Relaxed point defects in TiMnPt2 (P4/mmm)

Each is one defect in a periodic cell, named by the atoms that it adds and removes. Nearby atoms may have rearranged, and its site needn't be the most stable one. Unless it was free, the lattice is the bulk crystal's, which may come from another functional.

One Pt vacancy (Mn12Pt23Ti12, net moment 34.5 μB), relaxed in r2SCAN:
47
Lattice="3.9495 -3.9495 -7.5959 -7.8989 3.9495 -3.798 3.9495 7.8989 3.798" pbc="T T T"
Ti -3.934 0.007 -11.315
Pt -1.985 -0.008 -9.494
Mn -1.973 1.976 -7.659
Ti 0 0 -7.596
Ti 0.012 3.96 -7.61
Mn 1.973 -1.976 -7.533
Pt -3.951 1.975 -5.843
Pt -1.975 0.004 -5.732
Pt 1.985 0.008 -5.698
Pt 5.908 0.003 -5.704
Pt -0.014 1.988 -5.715
Pt 3.946 1.982 -5.694
Pt -1.981 3.949 -5.732
Pt 1.975 3.949 -5.697
Pt 0.003 5.916 -5.7
Pt 3.963 5.911 -5.679
Pt -1.959 7.896 -5.69
Ti 3.934 -0.007 -3.877
Ti -0.003 7.905 -3.876
Ti -0.018 0.041 -3.782
Mn -1.975 1.975 -3.798
Mn 1.93 1.981 -3.778
Mn 5.924 1.975 -3.798
Ti -3.932 3.908 -3.814
Ti -0.016 3.911 -3.78
Ti 3.938 3.939 -3.784
Mn -5.889 5.914 -3.755
Mn -1.978 5.887 -3.798
Mn 1.961 5.9 -3.789
Pt 1.975 0 -1.899
Pt 3.938 1.953 -1.931
Pt -1.975 3.945 -1.864
Pt 1.975 3.952 -1.868
Pt -3.96 5.919 -1.895
Pt 0 5.924 -1.899
Pt 3.96 5.93 -1.903
Pt -1.975 7.897 -1.93
Pt -3.938 9.895 -1.867
Pt 0.002 1.974 -1.753
Ti 3.949 3.949 0
Mn -1.961 5.948 -0.009
Mn 5.889 5.935 -0.043
Mn 1.978 5.962 0
Ti 0.016 7.938 -0.018
Mn -1.93 9.868 -0.02
Ti 0.003 3.943 0.078
Pt 1.981 7.899 1.934
